Relaxed crystal structures

Lu3AlO6 (Cmc21), relaxed in HSE06:
{"group": "Cmc2_1", "cell": {"a": 8.669, "b": 10.852, "c": 5.275}, "sites": [["Lu", "8b", 0.1925, 0.1056, 0.41], ["Lu", "4a", 0, 0.3978, 0.3622], ["Al", "4a", 0, 0.1948, 0.945], ["O", "8b", 0.1547, 0.2635, 0.1125], ["O", "8b", 0.3391, -0.0174, 0.6369], ["O", "4a", 0, 0.0438, 0.0737], ["O", "4a", 0, 0.2137, 0.6132]]}

Lu2GaAlO6 (P21/c), relaxed in HSE06:
{"group": "P2_1/n", "cell": {"a": 5.143, "b": 5.418, "c": 7.402, "beta": 89.94}, "sites": [["Lu", "4e", 0.9818, 0.0672, 0.2496], ["Al", "2b", 0.5, 0, 0], ["Ga", "2c", 0, 0.5, 0], ["O", "4e", 0.1066, 0.4644, 0.2551], ["O", "4e", 0.6902, 0.2978, 0.056], ["O", "4e", 0.7008, 0.3075, 0.4463]]}

Lu3Ga3Al2O12 (Ia-3d), relaxed in HSE06:
{"group": "Ia-3d", "cell": {"a": 12.063}, "sites": [["Lu", "24c", 0.125, 0, 0.25], ["Al", "16a", 0, 0, 0], ["Ga", "24d", 0.375, 0, 0.25], ["O", "96h", 0.9734, 0.0537, 0.1473]]}

Yb2AlTaO6 (P21/c), relaxed in HSE06:
{"group": "P2_1/n", "cell": {"a": 5.406, "b": 5.445, "c": 7.654, "beta": 90.14}, "sites": [["Yb", "4e", 0.9924, 0.0312, 0.2509], ["Al", "2b", 0.5, 0, 0], ["Ta", "2c", 0, 0.5, 0], ["O", "4e", 0.0655, 0.4881, 0.2547], ["O", "4e", 0.7156, 0.2751, 0.0342], ["O", "4e", 0.725, 0.2835, 0.4652]]}

Lu3AlO6 (P21/c), relaxed in HSE06:
{"group": "P2_1/n", "cell": {"a": 5.291, "b": 5.572, "c": 7.831, "beta": 91.25}, "sites": [["Lu", "4e", 0.9758, 0.0619, 0.2507], ["Al", "2b", 0.5, 0, 0], ["Lu", "2c", 0, 0.5, 0], ["O", "4e", 0.1323, 0.4421, 0.2674], ["O", "4e", 0.6741, 0.2886, 0.0727], ["O", "4e", 0.7136, 0.319, 0.434]]}

Lu2GaAlO6 (P21/c), relaxed in r2SCAN:
{"group": "P2_1/n", "cell": {"a": 5.134, "b": 5.419, "c": 7.399, "beta": 89.92}, "sites": [["Lu", "4e", 0.9815, 0.0679, 0.2497], ["Al", "2b", 0.5, 0, 0], ["Ga", "2c", 0, 0.5, 0], ["O", "4e", 0.1077, 0.4644, 0.255], ["O", "4e", 0.6892, 0.2983, 0.0562], ["O", "4e", 0.6998, 0.308, 0.4459]]}

Lu2GaAlO6 (Ibca), relaxed in HSE06:
{"group": "Ibca", "cell": {"a": 12.333, "b": 12.26, "c": 12.24}, "sites": [["Lu", "8c", 0.1208, 0, 0.25], ["Lu", "8d", 0.25, 0.122, 0], ["Lu", "8e", 0, 0.25, 0.1204], ["Lu", "8b", 0.25, 0.25, 0.25], ["Al", "8a", 0, 0, 0], ["Ga", "8c", 0.3785, 0, 0.25], ["Ga", "8d", 0.25, 0.3789, 0], ["Al", "8e", 0, 0.25, 0.3771], ["O", "16f", 0.9743, 0.0533, 0.1469], ["O", "16f", 0.1465, 0.9753, 0.0509], ["O", "16f", 0.0483, 0.149, 0.9689], ["O", "16f", 0.3153, 0.2231, 0.4114], ["O", "16f", 0.4119, 0.3116, 0.2185], ["O", "16f", 0.2236, 0.4116, 0.3145]]}

Lu2GaAlO6 (P31m), relaxed in HSE06:
{"group": "P31m", "cell": {"a": 5.893, "c": 11.523}, "sites": [["Lu", "1a", 0, 0, 0.273], ["Lu", "1a", 0, 0, 0.7661], ["Lu", "2b", "1/3", "2/3", 0.2322], ["Lu", "2b", "1/3", "2/3", 0.7238], ["Ga", "3c", 0.3345, 0, -0.0054], ["Al", "3c", 0.6659, 0, 0.4949], ["O", "3c", 0.3068, 0, 0.1596], ["O", "3c", 0.36, 0, 0.8307], ["O", "3c", 0.6936, 0, 0.6513], ["O", "3c", 0.6409, 0, 0.3391], ["O", "1a", 0, 0, 0.9713], ["O", "1a", 0, 0, 0.4751], ["O", "2b", "1/3", "2/3", 0.0133], ["O", "2b", "1/3", "2/3", 0.5102]]}
